Relaxed surfaces of WCo (P63/mmc)

Miller indices refer to the conventional cell with roughly a = 4.8 Å, c = 7.7 Å. A slab's termination, or an adsorbate's site, needn't be the most stable one. Unless it was free, the lattice is the bulk crystal's, which may come from another functional.

A (10-10) slab (18 Co and 18 W atoms), relaxed in PBEsol:
36
Lattice="4.7762 0 0 0 7.7359 0 0 0 25.8995" pbc="T T F"
Co 2.388 5.802 7.394
W 0 4.481 7.677
W 0 7.123 7.677
Co 1.078 1.934 8.157
Co 3.698 1.934 8.157
W 2.388 0.047 8.728
W 2.388 3.821 8.728
Co 1.17 5.802 9.538
Co 3.606 5.802 9.538
W 0 0.542 10.202
Co 2.388 1.934 10.248
W 0 3.326 10.202
Co 0 5.802 11.495
W 2.388 4.438 11.58
W 2.388 7.166 11.58
Co 1.257 1.934 12.237
Co 3.519 1.934 12.237
W 0 0 12.95
W 0 3.868 12.95
Co 1.257 5.802 13.662
Co 3.519 5.802 13.662
W 2.388 0.57 14.319
W 2.388 3.298 14.319
Co 0 1.934 14.404
W 0 4.41 15.697
Co 2.388 5.802 15.652
W 0 7.194 15.697
Co 1.17 1.934 16.361
Co 3.606 1.934 16.361
W 2.388 3.915 17.172
W 2.388 7.689 17.172
Co 1.078 5.802 17.742
Co 3.698 5.802 17.742
W 0 0.613 18.222
W 0 3.255 18.222
Co 2.388 1.934 18.506

A (0001) slab (24 Co and 24 W atoms), relaxed in PBEsol:
48
Lattice="4.7762 0 0 0 8.2725 0 0 0 30.2118" pbc="T T F"
Co 1.269 1.387 7.717
Co 3.507 1.387 7.717
Co 0 6.127 7.965
W 2.388 6.782 8.9
W 0 2.857 9.029
W 2.388 4.158 9.049
W 0 8.189 9.05
W 2.388 1.378 9.937
W 0 5.417 10.109
Co 0 1.387 11.148
Co 1.238 7.532 11.142
Co 3.538 7.532 11.142
Co 1.182 3.389 11.214
Co 3.594 3.389 11.214
Co 2.388 5.518 11.156
W 2.388 1.346 12.666
W 0 5.502 12.767
W 0 8.24 13.129
W 2.388 4.122 13.18
W 0 2.724 13.698
W 2.388 6.883 13.732
Co 1.247 0.698 15.082
Co 3.529 0.698 15.082
Co 2.388 2.674 15.103
Co 1.141 4.835 15.129
Co 3.635 4.835 15.129
Co 0 6.81 15.109
W 0 2.746 16.48
W 2.388 6.86 16.513
W 0 8.259 17.031
W 2.388 4.104 17.083
W 2.388 1.366 17.444
W 0 5.482 17.546
Co 1.206 7.525 18.998
Co 3.57 7.525 18.998
Co 0 1.381 19.055
Co 1.15 3.395 19.07
Co 3.626 3.395 19.07
Co 2.388 5.523 19.064
W 2.388 1.28 20.103
W 0 5.514 20.275
W 0 0.022 21.163
W 2.388 4.053 21.162
W 2.388 6.993 21.183
W 0 2.646 21.312
Co 2.388 1.99 22.247
Co 1.119 5.523 22.495
Co 3.657 5.523 22.495

A (11-20) slab (30 Co and 30 W atoms), relaxed in PBEsol with the first 24 atoms held:
60
Lattice="7.7359 0 0 0 8.2725 0 0 0 25.5424" pbc="T T F"
Co 5.802 0.722 10.896
Co 1.934 7.551 10.896
Co 1.934 3.415 11.008
Co 5.802 4.858 11.008
W 0 0 12.146
W 3.868 0 12.146
Co 1.934 1.443 12.146
W 4.452 2.758 12.146
W 7.152 2.758 12.146
W 0.584 5.515 12.146
W 3.284 5.515 12.146
Co 5.802 6.829 12.146
Co 1.934 3.415 13.284
Co 5.802 4.858 13.284
Co 5.802 0.722 13.396
Co 1.934 7.551 13.396
W 0.584 1.379 14.534
W 3.284 1.379 14.534
Co 5.802 2.693 14.534
W 0 4.136 14.534
W 3.868 4.136 14.534
Co 1.934 5.58 14.534
W 4.452 6.894 14.534
W 7.152 6.894 14.534
W 0 0 7.34
W 3.868 0 7.34
Co 1.934 1.484 7.571
Co 5.802 6.789 7.571
W 4.267 2.645 7.658
W 7.337 2.645 7.658
W 0.399 5.628 7.658
W 3.469 5.628 7.658
Co 1.934 3.694 8.142
Co 5.802 4.579 8.142
Co 5.802 0.723 8.53
Co 1.934 7.549 8.53
W 0.542 1.343 9.809
W 3.326 1.343 9.809
Co 5.802 2.685 9.821
W 0 4.136 9.77
W 3.868 4.136 9.77
Co 1.934 5.587 9.821
W 4.41 6.93 9.809
W 7.194 6.93 9.809
Co 5.802 0.659 15.703
Co 1.934 7.614 15.703
Co 1.934 3.418 15.768
Co 5.802 4.854 15.768
W 4.333 2.779 16.821
W 7.27 2.779 16.821
W 0.465 5.493 16.821
W 3.402 5.493 16.821
Co 1.934 1.481 16.918
Co 5.802 6.792 16.918
W 0 0 17.017
W 3.868 0 17.017
Co 5.802 1.262 18.021
Co 1.934 3.887 17.958
Co 5.802 4.385 17.958
Co 1.934 7.01 18.021

A (10-13) slab (30 Co and 30 W atoms), relaxed in PBEsol with the first 19 atoms held:
60
Lattice="4.7762 0 0 2.3881 14.6227 0 0 0 25.4646" pbc="T T F"
W 2.388 10.251 10.783
Co 3.526 12.748 10.818
Co 6.026 12.748 10.818
W 2.388 0.567 10.886
Co 4.776 4.294 11.53
W 2.388 7.603 11.746
Co 4.776 10.911 11.963
W 4.776 0.015 12.606
Co 1.25 2.457 12.675
Co 3.526 2.457 12.675
W 2.388 4.954 12.71
W 4.776 13.159 12.841
W 4.776 6.741 12.971
Co 3.638 9.238 13.006
Co 5.914 9.238 13.006
W 2.388 11.68 13.075
Co 2.388 0.784 13.718
W 4.776 4.093 13.935
Co 2.388 7.401 14.151
W 2.388 14.317 7.45
Co 2.388 3.413 7.993
W 2.388 5.633 8.317
Co 3.557 9.481 8.397
Co 5.996 9.481 8.397
W 4.776 7.119 8.464
W 2.388 11.926 8.546
Co 1.23 1.52 8.565
Co 3.546 1.52 8.565
W 4.776 13.786 8.67
W 4.776 4.082 8.818
Co 2.388 7.78 9.304
W 4.776 11.154 9.449
Co 2.388 14.401 9.742
W 2.388 3.507 10.447
Co 1.173 5.921 10.402
Co 3.604 5.921 10.402
W 4.776 2.042 10.596
W 4.776 8.483 10.63
W 4.776 11.108 14.694
W 4.776 1.429 14.911
Co 3.529 13.509 14.864
Co 6.023 13.509 14.864
W 2.388 3.197 15.046
W 2.388 9.667 15.038
Co 1.215 5.764 15.266
Co 3.561 5.764 15.266
W 4.776 8.198 15.297
W 2.388 0.544 16.228
Co 2.388 11.956 16.221
Co 4.776 3.91 16.376
W 2.388 7.533 16.879
W 4.776 12.45 16.855
Co 3.62 10.049 16.966
Co 5.932 10.049 16.966
W 2.388 14.4 17.028
W 2.388 4.564 17.22
Co 1.174 2.221 17.289
Co 3.602 2.221 17.289
W 4.776 6.043 17.361
Co 4.776 8.249 17.757

A (10-11) slab (18 Co and 18 W atoms), relaxed in PBEsol with the first 12 atoms held:
36
Lattice="4.7762 0 0 2.3881 8.7723 0 0 0 25.0751" pbc="T T F"
W 2.388 0.675 11.018
Co 4.776 1.896 11.597
W 4.776 4.736 11.626
W 2.388 8.283 11.958
W 2.388 3.057 12.291
Co 2.388 5.896 12.319
W 4.776 7.118 12.899
Co 1.25 0.875 13.507
Co 3.526 0.875 13.507
W 4.776 2.921 13.782
Co 3.526 4.967 14.057
Co 6.026 4.967 14.057
W 4.776 2.686 7.671
Co 2.388 3.779 7.911
W 2.388 1.251 8.212
W 2.388 6.56 8.222
Co 4.776 7.702 8.564
W 4.776 5.045 8.757
W 4.776 0.321 9.231
Co 1.181 2.732 9.802
Co 3.596 2.732 9.802
W 2.388 4.812 10.143
Co 3.639 6.929 10.412
Co 5.914 6.929 10.412
W 2.388 7.477 14.604
W 2.388 2.743 15.207
Co 4.776 8.746 15.28
W 4.776 6.315 15.683
Co 4.776 3.954 15.946
W 4.776 1.127 16.008
W 2.388 5.138 16.429
Co 3.466 7.697 17.028
Co 6.087 7.697 17.028
W 2.388 0.874 17.454
Co 1.21 2.903 17.505
Co 3.566 2.903 17.505

A (10-12) slab (24 Co and 24 W atoms), relaxed in PBEsol with the first 19 atoms held:
48
Lattice="4.7762 0 0 0 11.326 0 0 0 25.5922" pbc="T T F"
Co 0 5.55 10.688
W 2.388 2.263 11.115
W 0 7.926 11.115
Co 0 10.301 11.541
W 2.388 6.52 11.63
Co 1.138 4.111 12.034
Co 3.638 4.111 12.034
W 0 1.654 12.483
W 2.388 11.176 12.572
Co 1.25 8.719 13.02
Co 3.526 8.719 13.02
W 0 6.31 13.425
Co 2.388 2.529 13.513
W 2.388 4.904 13.94
W 0 10.567 13.94
Co 2.388 7.28 14.367
W 0 3.499 14.455
Co 1.25 1.09 14.86
Co 3.526 1.09 14.86
Co 1.188 3.488 7.583
Co 3.588 3.488 7.583
W 0 1.122 8.001
W 2.388 11.006 8.115
Co 2.388 8.78 8.167
W 0 5.354 8.304
Co 2.388 1.956 8.715
W 0 9.619 8.888
Co 1.258 7.15 9.247
Co 3.519 7.15 9.247
W 2.388 4.689 9.589
W 0 2.911 9.856
Co 1.172 0.358 10.126
Co 3.604 0.358 10.126
W 2.388 9.324 10.611
W 2.388 9.907 15.208
W 0 8.146 15.416
Co 1.141 5.647 15.814
Co 3.635 5.647 15.814
W 2.388 3.176 16.193
Co 0 10.928 16.397
W 0 1.976 16.874
W 2.388 7.557 16.863
W 2.388 0.378 17.031
Co 0 4.294 17.294
Co 1.169 9.399 17.594
Co 3.607 9.399 17.594
W 0 6.897 17.818
W 2.388 5.111 17.908

A (11-22) slab (36 Co and 36 W atoms), relaxed in PBEsol:
72
Lattice="8.2725 0 0 0 9.0915 0 0 0 26.932" pbc="T T F"
Co 2.747 0.389 7.619
W 4.087 2.128 8.275
W 0.167 6.456 8.316
W 6.794 1.454 8.443
Co 7.765 4.167 8.441
Co 3.134 4.489 8.395
W 5.658 6.072 8.443
Co 0.765 8.89 8.375
Co 4.799 8.865 8.471
W 1.335 2.486 8.785
W 2.795 7.12 8.778
Co 5.611 3.699 9.221
Co 6.881 8.116 9.269
W 1.328 4.845 10.149
W 2.807 0.308 10.157
W 0.032 0.736 10.438
Co 3.446 2.981 10.367
Co 7.513 3.079 10.398
W 4.11 5.303 10.399
Co 0.701 7.501 10.389
Co 4.894 7.639 10.387
W 5.516 1.242 10.72
W 6.898 5.788 10.72
Co 1.45 2.443 11.424
Co 2.694 6.986 11.418
W 5.504 3.6 12.137
W 6.9 8.141 12.147
Co 3.417 1.834 12.383
Co 0.732 6.367 12.403
Co 7.547 1.769 12.496
W 8.268 4.064 12.485
Co 4.847 6.311 12.499
W 4.141 8.615 12.477
W 2.765 4.558 12.727
W 1.375 0.024 12.75
Co 5.589 1.174 13.466
Co 6.819 5.718 13.466
W 1.372 2.334 14.205
W 2.761 6.868 14.182
Co 7.561 0.581 14.433
W 4.141 2.828 14.447
Co 4.861 5.123 14.436
Co 3.404 0.525 14.529
Co 0.72 5.058 14.549
W 8.267 7.368 14.455
W 6.905 3.292 14.795
W 5.508 7.843 14.784
Co 2.686 4.449 15.508
Co 1.442 8.998 15.514
W 5.51 1.104 16.212
W 6.893 5.65 16.212
W 0.027 1.589 16.533
Co 4.896 3.813 16.534
W 4.104 6.156 16.494
Co 7.515 8.345 16.545
Co 3.435 8.483 16.543
Co 0.691 3.911 16.565
W 2.808 2.047 16.783
W 1.33 6.584 16.775
Co 6.798 3.193 17.711
Co 5.528 7.868 17.663
W 2.801 4.406 18.147
W 1.342 8.864 18.154
W 6.751 0.82 18.489
Co 1.003 2.403 18.536
Co 4.644 2.725 18.491
W 5.615 5.438 18.489
Co 7.61 7.119 18.461
W 3.969 0.436 18.616
Co 3.371 7.094 18.557
W 0.049 4.764 18.657
Co 1.39 6.503 19.313

A (21-30) slab (42 Co and 42 W atoms), relaxed in PBEsol:
84
Lattice="7.7359 0 0 0 12.6365 0 0 0 25.1624" pbc="T T F"
Co 5.802 5.106 7.611
Co 1.934 10.357 7.722
W 4.331 11.568 7.704
W 7.273 11.568 7.704
Co 1.934 4.524 7.777
W 0.01 8.917 7.862
W 3.858 8.917 7.862
Co 5.802 1.536 8.075
Co 5.802 7.521 8.233
Co 1.934 12.467 8.387
W 0.493 6.3 8.595
W 3.375 6.3 8.595
Co 5.802 9.852 8.898
W 4.422 3.67 9.035
W 7.182 3.67 9.035
Co 1.934 2.421 9.163
Co 1.934 8.479 9.168
W 0.034 0.969 9.304
W 3.834 0.969 9.304
Co 5.802 5.874 9.724
Co 5.802 12.142 9.687
Co 1.934 4.495 9.996
W 0.53 10.798 9.984
W 3.338 10.798 9.984
Co 5.802 1.82 10.491
W 4.436 8.137 10.518
W 7.168 8.137 10.518
Co 1.934 0.458 10.741
Co 1.934 6.848 10.786
W 3.871 5.429 11.106
W 7.733 5.429 11.106
Co 5.802 10.394 11.191
Co 5.802 3.97 11.305
W 0.563 2.697 11.503
W 3.305 2.697 11.503
Co 1.934 8.98 11.476
W 4.438 -0.001 12
W 7.166 -0.001 12
Co 5.802 6.359 12.161
Co 1.934 11.36 12.286
Co 1.934 4.973 12.434
W 0 9.929 12.581
W 3.868 9.929 12.581
Co 5.802 2.248 12.728
Co 5.802 8.497 12.876
Co 1.934 0.862 13.001
W 0.57 7.222 13.162
W 3.298 7.222 13.162
W 4.431 4.523 13.659
W 7.172 4.523 13.659
Co 5.802 10.877 13.687
Co 1.934 3.251 13.858
Co 1.934 9.463 13.971
W 0.003 1.792 14.057
W 3.865 1.792 14.057
Co 5.802 0.373 14.376
Co 5.802 6.762 14.422
W 0.568 11.721 14.644
W 3.3 11.721 14.644
Co 1.934 5.401 14.672
Co 5.802 2.726 15.167
W 4.398 9.06 15.178
W 7.206 9.06 15.178
Co 1.934 1.347 15.438
Co 1.934 7.715 15.475
W 3.902 6.252 15.858
W 7.702 6.252 15.858
Co 5.802 4.8 16
Co 5.802 11.379 15.994
W 0.554 3.55 16.128
W 3.314 3.55 16.128
Co 1.934 10.005 16.264
W 4.361 0.921 16.568
W 7.243 0.921 16.568
Co 5.802 7.39 16.776
Co 1.934 12.336 16.929
Co 1.934 5.685 17.087
W 3.878 10.94 17.3
W 7.726 10.94 17.3
Co 5.802 2.697 17.386
Co 5.802 9.5 17.441
W 0.463 8.29 17.459
W 3.405 8.29 17.459
Co 1.934 2.115 17.552

A (20-21) slab (36 Co and 36 W atoms), relaxed in PBEsol with the first 26 atoms held:
72
Lattice="4.7762 0 0 2.3881 16.0151 0 0 0 26.2441" pbc="T T F"
W 2.388 2.668 10.882
W 2.388 15.155 11.366
Co 3.638 8.46 11.683
Co 5.914 8.46 11.683
W 4.776 11.062 11.699
Co 2.388 0.427 11.777
W 2.388 6.405 11.881
Co 2.388 12.383 11.985
W 4.776 1.748 12.063
Co 1.138 4.35 12.079
Co 3.638 4.35 12.079
W 4.776 13.671 12.396
W 2.388 10.142 12.88
W 4.776 6.613 13.364
W 2.388 2.52 13.697
Co 3.638 15.933 13.681
Co 5.914 15.933 13.681
Co 2.388 7.901 13.775
W 2.388 13.879 13.879
Co 4.776 3.841 13.983
W 4.776 9.222 14.061
Co 3.638 11.824 14.077
Co 5.914 11.824 14.077
W 2.388 5.129 14.394
W 4.776 1.6 14.878
W 4.776 14.086 15.362
W 2.388 0.268 7.628
Co 4.776 1.32 7.678
Co 3.488 9.418 7.811
Co 6.065 9.418 7.811
W 4.776 7.353 7.927
W 2.388 12.163 7.918
Co 4.776 13.546 7.957
Co 1.195 5.235 8.136
Co 3.581 5.235 8.136
W 2.388 2.897 8.235
W 2.388 14.84 8.504
W 4.776 11.174 8.738
W 2.388 7.578 9.314
W 4.776 3.504 9.6
Co 1.125 0.998 9.68
Co 3.651 0.998 9.68
Co 4.776 8.945 9.756
W 4.776 14.918 9.909
Co 2.388 4.938 10.004
Co 3.538 12.854 10.043
Co 6.015 12.854 10.043
W 2.388 10.305 10.079
W 4.776 6.192 10.39
Co 1.24 7.443 15.717
Co 3.536 7.443 15.717
W 2.388 9.971 15.664
W 4.776 5.382 15.845
Co 2.388 15.357 15.769
Co 4.776 11.332 16.005
W 2.388 0.744 16.054
Co 1.254 3.296 16.075
Co 3.522 3.296 16.075
W 2.388 12.655 16.421
W 4.776 9.108 17.02
W 2.388 5.499 17.269
W 4.776 1.459 17.614
Co 3.579 14.941 17.63
Co 5.974 14.941 17.63
Co 4.776 6.751 17.817
W 2.388 8.116 17.855
W 4.776 12.882 17.857
Co 2.388 2.928 18.043
Co 3.479 10.835 17.953
Co 6.074 10.835 17.953
W 4.776 4.094 18.141
W 2.388 0.671 18.677

A (11-21) slab (30 Co and 30 W atoms), relaxed in PBEsol with the first 21 atoms held:
60
Lattice="8.2725 0 0 4.1363 8.0961 0 0 0 26.2562" pbc="T T F"
W 5.515 5.425 11.245
W 8.273 5.983 11.417
W 11.03 6.541 11.589
Co 3.415 3.799 11.934
Co 7.551 3.766 12.041
Co 6.829 7.831 11.987
W 6.894 1.025 12.385
W 4.136 1.583 12.558
W 1.379 2.14 12.73
Co 5.58 3.431 13.128
Co 4.858 7.495 13.075
Co 8.994 7.462 13.182
W 9.651 4.721 13.526
W 4.136 5.278 13.699
W 6.894 5.836 13.871
Co 7.551 3.095 14.215
Co 3.415 3.062 14.323
Co 10.965 7.126 14.269
W 2.758 0.321 14.667
W 8.273 0.878 14.839
W 5.515 1.436 15.012
Co 2.946 5.151 7.513
Co 2.766 1.23 7.664
W 4.208 3.031 7.95
W 6.821 2.41 8.249
W 9.775 3.431 8.357
Co 0.756 0.882 8.545
Co 4.785 0.711 8.641
Co 5.691 4.775 8.72
W 4.221 6.667 8.996
W 9.683 6.277 9.089
Co 7.861 4.624 9.27
W 6.917 7.163 9.33
Co 6.855 0.345 9.662
Co 3.486 4.473 9.722
W 2.81 1.709 10.129
W 8.292 2.295 10.332
W 5.488 2.786 10.476
Co 0.715 0.015 10.844
Co 4.882 0.097 10.817
Co 9.743 4.158 10.869
Co 1.442 2.747 15.378
Co 4.895 6.754 15.441
Co 8.968 6.867 15.42
W 5.477 4.054 15.778
W 8.261 4.617 15.953
W 2.795 5.15 16.12
Co 3.459 2.382 16.518
Co 6.822 6.515 16.692
Co 7.663 2.3 16.834
W 11.049 7.816 16.865
W 1.425 0.657 17.139
W 4.208 0.18 17.268
Co 5.551 2.126 17.595
Co 4.671 6.241 17.606
Co 9.233 5.928 17.699
W 9.667 3.32 17.843
W 6.729 4.421 18.005
W 4.033 4.008 18.208
Co 2.989 1.814 18.748

A (20-23) slab (42 Co and 42 W atoms), relaxed in PBEsol with the first 36 atoms held:
84
Lattice="4.7762 0 0 2.3881 19.8332 0 0 0 26.5841" pbc="T T F"
W 2.388 7.734 11.147
W 4.776 14.25 11.071
W 2.388 3.447 11.244
W 4.776 18.993 11.34
W 2.388 12.477 11.416
Co 1.138 5.407 11.891
Co 3.638 5.407 11.891
Co 2.388 15.263 11.966
Co 4.776 0.253 12.134
W 2.388 17.675 12.05
Co 1.25 10.109 12.21
Co 3.526 10.109 12.21
W 4.776 3.04 12.684
W 4.776 16.357 12.761
W 4.776 12.069 12.857
W 2.388 1.266 13.03
W 4.776 7.782 12.953
Co 3.526 14.03 13.504
Co 6.026 14.03 13.504
Co 2.388 4.052 13.58
W 2.388 6.464 13.664
Co 2.388 8.876 13.748
Co 3.638 18.732 13.823
Co 5.914 18.732 13.823
W 2.388 11.662 14.298
W 4.776 5.146 14.374
W 4.776 0.859 14.47
W 4.776 9.889 14.643
W 2.388 16.405 14.567
Co 1.25 2.819 15.117
Co 3.526 2.819 15.117
Co 4.776 12.675 15.193
W 4.776 15.087 15.277
Co 1.138 7.521 15.437
Co 3.638 7.521 15.437
Co 4.776 17.499 15.361
Co 1.19 4.135 7.608
Co 3.586 4.135 7.608
W 4.776 6.106 8.014
W 2.388 16.884 8.147
W 4.776 1.821 8.371
W 4.776 15.13 8.498
Co 4.776 17.76 8.623
W 2.388 0.274 8.687
Co 1.306 7.968 8.769
Co 3.47 7.968 8.769
Co 2.388 2.687 8.87
Co 3.6 12.695 9.049
Co 5.952 12.695 9.049
W 2.388 5.594 9.387
W 2.388 14.623 9.535
W 2.388 19.035 9.572
W 2.388 10.409 9.794
W 4.776 3.892 9.912
Co 4.776 6.626 10.313
W 4.776 9.097 10.346
Co 3.636 16.662 10.303
Co 5.916 16.662 10.303
Co 4.776 11.455 10.51
Co 1.177 1.434 10.562
Co 3.599 1.434 10.562
W 2.388 0.407 15.811
W 2.388 13.771 15.979
W 2.388 9.529 16.055
W 2.388 5.117 16.157
W 2.388 18.518 16.32
Co 4.776 1.614 16.838
Co 3.598 11.493 16.808
Co 5.955 11.493 16.808
W 4.776 4.032 16.977
Co 3.52 16.116 17.026
Co 6.033 16.116 17.026
Co 4.776 6.382 17.088
W 2.388 2.488 17.334
W 4.776 9.008 17.393
W 2.388 7.41 17.636
W 4.776 13.725 17.723
W 4.776 18.036 17.689
Co 1.195 0.165 18.105
Co 3.581 0.165 18.105
Co 2.388 14.642 18.325
Co 2.388 9.987 18.445
W 2.388 12.431 18.684
W 4.776 11.09 18.933

A (11-23) slab (36 Co and 36 W atoms), relaxed in PBEsol with the first 29 atoms held:
72
Lattice="8.2725 0 0 4.1363 10.5437 0 0 0 25.2116" pbc="T T F"
W 6.894 4.481 10.833
Co 4.858 6.321 10.833
Co 1.443 1.012 10.874
Co 8.994 6.245 10.915
W 11.03 8.085 10.916
W 8.273 8.514 11.312
Co 3.415 0.238 11.709
W 5.515 8.942 11.709
Co 7.551 0.162 11.791
W 5.515 2.002 11.792
Co 2.693 5.472 11.75
W 8.273 2.43 12.188
W 2.758 2.859 12.585
Co 8.994 4.699 12.585
Co 9.716 9.933 12.626
Co 4.858 4.623 12.667
W 6.894 6.463 12.668
W 4.136 6.891 13.064
W 1.379 0.38 13.544
Co 6.829 3.849 13.502
W 9.651 7.319 13.461
Co 7.551 9.083 13.544
Co 11.687 9.159 13.461
W 4.136 0.808 13.94
W 6.894 1.236 14.337
Co 4.858 3.076 14.337
Co 8.994 3 14.42
W 2.758 4.84 14.42
Co 5.58 8.31 14.378
Co 9.673 4.222 7.616
W 3.947 1.296 7.703
Co 9.053 9.801 7.709
W 6.856 0.88 7.822
Co 3.407 3.577 8.248
W 1.342 1.72 8.33
Co 7.595 3.421 8.304
Co 10.999 8.67 8.324
W 5.58 5.121 8.634
W 8.294 5.742 8.621
Co 5.523 2.573 9.014
W 2.774 6.158 9.073
Co 4.767 7.781 9.134
Co 8.989 7.962 9.088
W 6.938 9.753 9.26
W 4.229 10.089 9.444
Co 6.808 7.102 9.936
Co 3.436 1.741 9.953
Co 7.527 1.889 10.006
W 9.69 10.54 9.985
W 9.609 3.669 10.085
W 4.098 4.031 10.473
W 8.237 5.287 14.815
W 5.469 5.635 15.15
Co 3.344 7.444 15.23
Co 7.579 7.587 15.303
W 9.667 9.33 15.259
Co 2.725 2.292 15.376
W 4.202 9.783 15.804
W 6.919 10.157 15.981
Co 0.67 1.521 16.114
W 6.942 3.146 16.128
Co 4.88 1.445 16.176
Co 9.636 6.691 16.305
W 4.289 3.749 16.63
W 9.776 4.18 16.607
Co 3.519 5.969 16.937
W 5.445 7.63 16.851
Co 6.853 0.646 16.956
Co 7.289 5.732 16.974
W 10.926 8.483 17.441
W 8.062 7.987 17.549
Co 8.984 10.081 17.491

A (10-13) slab (60 Co and 60 W atoms), relaxed in PBEsol:
120
Lattice="4.7762 0 0 0 29.2454 0 0 0 25.6811" pbc="T T F"
W 0 28.961 7.463
Co 0 18.062 7.935
Co 2.388 3.412 8.024
W 2.388 5.634 8.307
W 0 20.266 8.319
Co 1.218 9.456 8.381
Co 3.558 9.456 8.381
Co 1.168 24.115 8.397
Co 3.608 24.115 8.397
W 0 7.127 8.452
W 2.388 21.742 8.463
Co 1.233 1.517 8.571
Co 3.544 1.517 8.571
W 2.388 11.927 8.643
W 0 26.569 8.557
Co 1.156 16.269 8.732
Co 3.62 16.269 8.732
W 2.388 28.429 8.708
W 0 4.088 8.827
W 0 13.872 8.834
W 2.388 18.776 8.805
Co 2.388 7.767 9.3
Co 0 22.408 9.295
W 0 11.152 9.402
W 2.388 25.798 9.439
Co 2.388 14.361 9.462
Co 0 29.031 9.759
Co 1.171 5.92 10.396
Co 3.606 5.92 10.396
W 0 18.118 10.399
Co 1.215 20.545 10.413
Co 3.561 20.545 10.413
W 2.388 3.54 10.486
W 0 2.058 10.587
W 0 8.493 10.616
W 2.388 23.111 10.636
W 2.388 16.641 10.66
W 2.388 10.282 10.77
Co 1.246 12.801 10.808
Co 3.53 12.801 10.808
W 0 24.886 10.754
Co 1.136 27.387 10.848
Co 3.64 27.387 10.848
W 2.388 0.595 10.958
W 0 15.205 11.013
Co 0 4.3 11.533
Co 2.388 18.89 11.512
W 2.388 7.593 11.729
W 0 22.223 11.736
Co 0 10.908 11.861
Co 2.388 25.517 11.89
W 0 0.019 12.579
W 2.388 14.604 12.554
Co 1.238 2.453 12.662
Co 3.538 2.453 12.662
Co 1.141 17.083 12.698
Co 3.635 17.083 12.698
W 0 19.602 12.744
W 2.388 5.015 12.77
W 0 13.159 12.841
W 2.388 27.782 12.841
W 0 6.715 12.937
W 2.388 21.303 12.911
Co 1.141 9.235 12.983
Co 3.635 9.235 12.983
Co 1.238 23.865 13.019
Co 3.538 23.865 13.019
W 2.388 11.714 13.127
W 0 26.299 13.102
Co 2.388 0.801 13.791
Co 0 15.41 13.82
W 0 4.095 13.945
W 2.388 18.725 13.952
Co 0 22.018 14.148
Co 2.388 7.428 14.169
W 0 11.113 14.668
W 2.388 25.723 14.724
Co 1.136 28.176 14.833
Co 3.64 28.176 14.833
W 0 1.432 14.927
Co 1.246 13.516 14.873
Co 3.53 13.516 14.873
W 2.388 16.036 14.911
W 2.388 3.207 15.045
W 2.388 9.677 15.021
W 0 17.825 15.065
W 0 24.26 15.094
W 2.388 22.778 15.195
Co 1.215 5.773 15.268
Co 3.561 5.773 15.268
W 0 8.199 15.283
Co 1.171 20.398 15.285
Co 3.606 20.398 15.285
Co 0 26.532 15.922
W 2.388 0.52 16.243
Co 2.388 11.956 16.219
W 0 15.166 16.28
Co 0 3.91 16.386
Co 2.388 18.551 16.381
W 0 12.446 16.847
W 2.388 7.542 16.876
Co 1.156 10.049 16.949
Co 3.62 10.049 16.949
W 0 22.23 16.854
W 2.388 14.39 17.038
W 2.388 27.135 16.973
Co 1.233 24.801 17.111
Co 3.544 24.801 17.111
W 0 28.994 17.125
W 2.388 4.576 17.218
W 0 19.19 17.229
Co 1.168 2.203 17.284
Co 3.608 2.203 17.284
Co 1.218 16.861 17.3
Co 3.558 16.861 17.3
W 0 6.051 17.362
W 2.388 20.683 17.374
Co 0 8.256 17.746
Co 2.388 22.906 17.657
W 0 26.602 18.218
